Relaxed surfaces of RuSr3O5 (P4/mbm)

Miller indices refer to the conventional cell with roughly a = 5.4 Å, c = 9.0 Å. A slab's termination, or an adsorbate's site, needn't be the most stable one. Unless it was free, the lattice is the bulk crystal's, which may come from another functional.

A (001) slab (20 O, 4 Ru and 12 Sr atoms, net moment 8 μB), relaxed in r2SCAN with the first 14 atoms held:
36
Lattice="5.3988 0 0 0 5.3988 0 0 0 31.0368" pbc="T T F"
Ru 0 0 12.22
O 1.59 1.11 12.22
O 4.289 1.59 12.22
Ru 2.699 2.699 12.22
O 1.11 3.809 12.22
O 3.809 4.289 12.22
Sr 2.699 0 14.18
Sr 0 2.699 14.18
O 0 0 14.297
O 2.699 2.699 14.297
Sr 0 0 16.74
O 2.699 0 16.74
O 0 2.699 16.74
Sr 2.699 2.699 16.74
Sr 0 0 7.734
Sr 2.699 2.699 7.734
O 2.699 0 7.796
O 0 2.699 7.796
O 0 0 10.13
O 2.699 2.699 10.13
Sr 2.699 0 10.264
Sr 0 2.699 10.264
O 0 0 19.188
O 2.699 2.699 19.188
Sr 2.699 0 19.295
Sr 0 2.699 19.295
Ru 0 0 21.282
O 1.618 1.081 21.283
O 4.318 1.618 21.283
Ru 2.699 2.699 21.282
O 1.081 3.781 21.283
O 3.781 4.318 21.283
Sr 2.699 0 23.206
Sr 0 2.699 23.206
O 0 0 23.343
O 2.699 2.699 23.343

A (100) slab (20 O, 4 Ru and 12 Sr atoms, net moment 8 μB), relaxed in r2SCAN:
36
Lattice="5.3988 0 0 0 9.0397 0 0 0 25.7177" pbc="T T F"
O 1.571 0 7.673
Ru 0.149 0 8.814
Sr 2.669 2.017 8.852
O 0.03 2.069 8.912
O 0.03 6.971 8.912
Sr 2.669 7.022 8.852
Sr 5.38 4.52 8.997
O 2.721 4.52 9.069
O 3.777 0 9.806
O 1.032 0 10.485
Ru 2.717 0 11.481
Sr 5.381 1.953 11.539
O 2.71 2.071 11.479
Sr 2.691 4.52 11.546
O 5.397 4.52 11.509
O 2.71 6.969 11.479
Sr 5.381 7.086 11.539
O 4.274 0 12.627
O 1.575 0 13.09
Ru 0.017 0 14.237
Sr 2.681 1.953 14.179
O 0.011 2.071 14.239
O 2.698 4.52 14.209
Sr 5.39 4.52 14.172
O 0.011 6.969 14.239
Sr 2.681 7.086 14.179
O 3.732 0 15.233
O 1.077 0 15.912
O 0.022 4.52 16.649
Sr 2.681 4.52 16.721
O 2.729 2.069 16.806
O 2.729 6.971 16.806
Ru 2.848 0 16.904
Sr 5.369 2.017 16.866
Sr 5.369 7.022 16.866
O 4.27 0 18.045
